Relaxed structures: Ti6Al2O

The outermost plane of Ti on both faces of a (0001) film of Ti6Al2O was replaced by Zr, Sn or Hf. The film has 18 atoms in its cell. They relaxed, at the in-plane lattice that an earlier step gave it.

A (0001) film of Ti6Al2O, about 9 Å thick (on the ordered crystal's own axes), relaxed in PBEsol (VASP):
18
Lattice="5.738 0 0 -2.869 4.9692 0 0 0 20.0676" pbc="T T F"
Al 0 3.313 6.46
Ti 1.465 0.846 6.573
Ti 4.273 0.846 6.573
Ti 2.869 3.278 6.573
O 0 0 7.739
Ti 0 1.687 8.911
Al 2.869 1.656 8.859
Ti -1.408 4.126 8.911
Ti 1.408 4.126 8.911
Ti 1.461 0.844 11.156
Ti 4.277 0.844 11.156
Al 0 3.313 11.209
Ti 2.869 3.282 11.156
O 0 0 12.329
Ti 0 1.692 13.494
Ti -1.404 4.123 13.494
Ti 1.404 4.123 13.494
Al 2.869 1.656 13.607

A (0001) film of Ti6Al2O, about 9 Å thick (on the ordered crystal's own axes), with Zr for the outermost Ti, spin-polarized, relaxed in PBEsol (VASP):
18
Lattice="5.738 0 0 -2.869 4.9692 0 0 0 20.073" pbc="T T F"
Zr 1.44 0.831 6.322
Zr 4.298 0.831 6.322
Zr 2.869 3.307 6.322
Al 0 3.313 6.606
O 0 0 7.803
Al 2.869 1.656 8.842
Ti 0 1.69 8.945
Ti -1.405 4.124 8.945
Ti 1.405 4.124 8.945
Ti 1.464 0.845 11.128
Ti 4.274 0.845 11.128
Ti 2.869 3.279 11.128
Al 0 3.313 11.231
O 0 0 12.27
Al 2.869 1.656 13.467
Zr 0 1.663 13.751
Zr -1.429 4.138 13.751
Zr 1.429 4.138 13.751

A (0001) film of Ti6Al2O, about 9 Å thick (on the ordered crystal's own axes), with Sn for the outermost Ti, relaxed in PBEsol (VASP):
18
Lattice="5.738 0 0 -2.869 4.9692 0 0 0 20.073" pbc="T T F"
Sn 1.433 0.827 5.647
Sn 4.305 0.827 5.647
Sn 2.869 3.315 5.647
Al 0 3.313 6.718
O 0 0 8.112
Al 2.869 1.656 8.787
Ti 0 1.671 8.964
Ti -1.422 4.134 8.964
Ti 1.422 4.134 8.964
Ti 1.447 0.835 11.109
Ti 4.291 0.835 11.109
Ti 2.869 3.299 11.109
Al 0 3.313 11.286
O 0 0 11.961
Al 2.869 1.656 13.355
Sn 0 1.654 14.426
Sn -1.436 4.142 14.426
Sn 1.436 4.142 14.426

A (0001) film of Ti6Al2O, about 9 Å thick (on the ordered crystal's own axes), with Hf for the outermost Ti, relaxed in PBEsol (VASP):
18
Lattice="5.738 0 0 -2.869 4.9692 0 0 0 20.073" pbc="T T F"
Hf 1.447 0.835 6.382
Hf 4.291 0.835 6.382
Hf 2.869 3.299 6.382
Al 0 3.313 6.53
O 0 0 7.785
Al 2.869 1.656 8.848
Ti 0 1.697 8.937
Ti -1.399 4.121 8.937
Ti 1.399 4.121 8.937
Ti 1.47 0.848 11.136
Ti 4.268 0.848 11.136
Ti 2.869 3.272 11.136
Al 0 3.313 11.225
O 0 0 12.288
Al 2.869 1.656 13.543
Hf 0 1.67 13.691
Hf -1.422 4.134 13.691
Hf 1.422 4.134 13.691
